Relaxed structures from a DFT study of N on O's site next to Si on Al's site in Al2O3 (R-3c)

They can include metastable forms, forms that only their symmetry keeps from distorting, and reference structures, such as a clean host or a free molecule. Many lattices were held, and may come from another functional. Learned potentials proposed many of the starting structures, and made any amorphous part.

A supercell with the defect (75 Al, 1 N, 113 O and 1 Si atoms), relaxed in r2SCAN:
190
Lattice="4.7596 10.9917 -4.3321 7.1393 -9.6178 -4.3321 -11.8989 -1.374 -4.3321" pbc="T T T"
Al 0 -0.001 -11.071
Al 0 -2.748 -10.589
Al -2.38 1.372 -10.588
Al 2.38 1.372 -10.59
O -3.105 -2.862 -9.751
O -0.728 -1.266 -9.751
O -3.303 -0.001 -9.75
O 1.462 -0.001 -9.75
O 6.218 0.002 -9.753
O -0.726 1.262 -9.755
O 4.042 1.266 -9.764
O -3.108 2.862 -9.753
O -3.105 -5.389 -9.749
O -0.919 -4.126 -9.749
O 1.65 -2.862 -9.746
O 4.032 -1.26 -9.749
O 1.651 2.858 -9.749
O -0.921 4.125 -9.745
O -3.109 5.386 -9.748
Al -4.757 -5.5 -8.907
Al 0.004 -5.495 -8.905
Al -2.377 -1.375 -8.891
Al 2.379 -1.374 -8.904
Al 7.139 -1.374 -8.904
Al -4.756 2.746 -8.907
Al -0.004 2.744 -8.902
Al 4.754 2.751 -8.902
Al -2.384 6.868 -8.904
Al -4.76 -8.246 -8.425
Al -2.375 -4.122 -8.425
Al 2.381 -4.121 -8.42
Al -4.754 0.002 -8.423
Al -0.003 -0.001 -8.422
Al 4.759 -0.001 -8.423
Al 9.522 0 -8.425
Al -2.379 4.114 -8.416
Al 2.375 4.121 -8.423
Al -4.759 8.246 -8.423
O -3.834 -9.619 -7.583
O -6.412 -8.354 -7.584
O -1.645 -8.357 -7.582
O -4.031 -6.762 -7.582
O 0.726 -6.762 -7.581
O -6.216 -5.493 -7.577
O -1.458 -5.501 -7.585
O 3.296 -5.493 -7.573
O -4.027 -4.243 -7.586
O 0.727 -4.233 -7.58
O 5.49 -4.234 -7.58
O -6.4 -2.626 -7.562
O -1.655 -2.642 -7.577
O 3.112 -2.634 -7.579
O 7.869 -2.636 -7.584
O -3.849 -1.391 -7.605
O 0.925 -1.375 -7.583
O 5.682 -1.374 -7.582
O 10.44 -1.376 -7.585
O -6.407 -0.107 -7.575
O -1.646 -0.117 -7.595
O 3.111 -0.109 -7.582
O 7.868 -0.11 -7.586
O -4.043 1.505 -7.604
O 0.732 1.484 -7.587
O 5.487 1.485 -7.585
O 10.248 1.485 -7.584
O -6.22 2.74 -7.561
O -1.464 2.737 -7.578
O 3.301 2.747 -7.585
O 8.059 2.747 -7.585
O -4.036 4.019 -7.588
O 0.726 4.011 -7.582
O 5.486 4.013 -7.58
O -6.41 5.606 -7.581
O -1.65 5.609 -7.583
O 3.107 5.608 -7.581
O -3.837 6.873 -7.58
O 0.919 6.872 -7.579
O -6.408 8.132 -7.582
O -1.647 8.134 -7.583
O -4.022 9.731 -7.586
Al -4.734 -2.757 -6.759
Al -7.154 1.368 -6.752
Al -7.14 -6.87 -6.736
Al -2.382 -6.872 -6.739
Al 2.369 -6.861 -6.735
Al -0.009 -2.742 -6.739
Al 4.762 -2.749 -6.736
Al 9.519 -2.748 -6.739
Al -2.41 1.339 -6.712
Al 2.376 1.375 -6.741
Al 7.138 1.375 -6.738
Al -4.759 5.496 -6.737
Al -0.001 5.493 -6.737
Al 4.758 5.498 -6.737
Al -2.374 9.611 -6.744
Al -4.762 -5.495 -6.257
Al -0.005 -5.492 -6.256
Al 4.757 -5.501 -6.26
Al -7.139 -1.364 -6.256
Al 2.38 -1.376 -6.255
Al 7.142 -1.372 -6.256
Al -9.519 2.746 -6.259
Al -4.74 2.748 -6.259
Al -0.01 2.743 -6.259
Al 4.758 2.749 -6.258
Al -2.38 6.869 -6.255
Al 2.379 6.874 -6.259
Al 7.139 6.869 -6.255
Al 2.377 -9.611 -6.239
Al -2.399 -1.348 -6.219
O 4.03 -9.725 -5.421
O 1.641 -8.132 -5.414
O 6.415 -8.131 -5.41
O -0.924 -6.868 -5.415
O 3.831 -6.877 -5.422
O -3.113 -5.608 -5.415
O 1.647 -5.608 -5.413
O 6.409 -5.608 -5.417
O -5.495 -3.986 -5.421
O -0.731 -4.013 -5.413
O 4.035 -4.012 -5.412
O -3.318 -2.768 -5.419
O 1.463 -2.752 -5.416
O -8.053 -2.74 -5.412
O 6.22 -2.745 -5.411
O -10.244 -1.485 -5.414
O -0.716 -1.493 -5.413
O 4.035 -1.484 -5.409
O -5.479 -1.405 -5.364
O -7.867 0.117 -5.418
N -3.173 0.119 -5.383
O 1.655 0.11 -5.414
O 6.406 0.112 -5.419
O -5.639 1.324 -5.367
O -10.437 1.376 -5.415
O -0.901 1.378 -5.412
O 3.839 1.376 -5.415
O -7.849 2.625 -5.419
O 1.652 2.638 -5.421
O 6.406 2.637 -5.419
O -3.109 2.684 -5.42
O -5.488 4.225 -5.413
O -0.725 4.239 -5.415
O 4.03 4.233 -5.412
O -3.303 5.504 -5.411
O 1.46 5.501 -5.415
O 6.215 5.493 -5.411
O -0.73 6.762 -5.416
O 4.029 6.76 -5.416
O 1.644 8.365 -5.428
O 6.415 8.356 -5.413
O 3.839 9.616 -5.411
Al 4.762 -8.242 -4.572
Al -2.38 -4.124 -4.576
Al 2.383 -4.121 -4.573
Al -9.521 0.001 -4.574
Si -4.697 0.011 -4.594
Al -0.002 0.001 -4.573
Al 4.761 0.005 -4.574
Al -2.378 4.125 -4.572
Al 2.376 4.122 -4.578
Al 4.761 8.243 -4.572
Al 2.377 -6.87 -4.088
Al -4.759 -2.756 -4.093
Al 0.003 -2.745 -4.094
Al 4.764 -2.745 -4.086
Al -2.387 1.349 -4.12
Al -7.141 1.374 -4.091
Al 2.376 1.372 -4.096
Al 0 5.495 -4.092
Al 4.761 5.493 -4.086
O -1.657 -2.853 -3.254
O -4.056 -1.237 -3.264
O -6.179 -0.006 -3.289
O -4.072 1.248 -3.252
O 3.105 2.858 -3.252
O 0.92 4.121 -3.251
O 3.108 -5.385 -3.25
O 0.922 -4.12 -3.246
O 3.114 -2.858 -3.246
O 0.737 -1.265 -3.247
O -1.437 0.005 -3.225
O 3.307 0.003 -3.248
O 0.737 1.264 -3.245
O -1.661 2.85 -3.25
O 3.109 5.382 -3.247
Al -2.371 -1.362 -2.413
Al 2.383 -1.373 -2.407
Al -0.007 2.744 -2.413
Al 0.003 0.001 -1.924
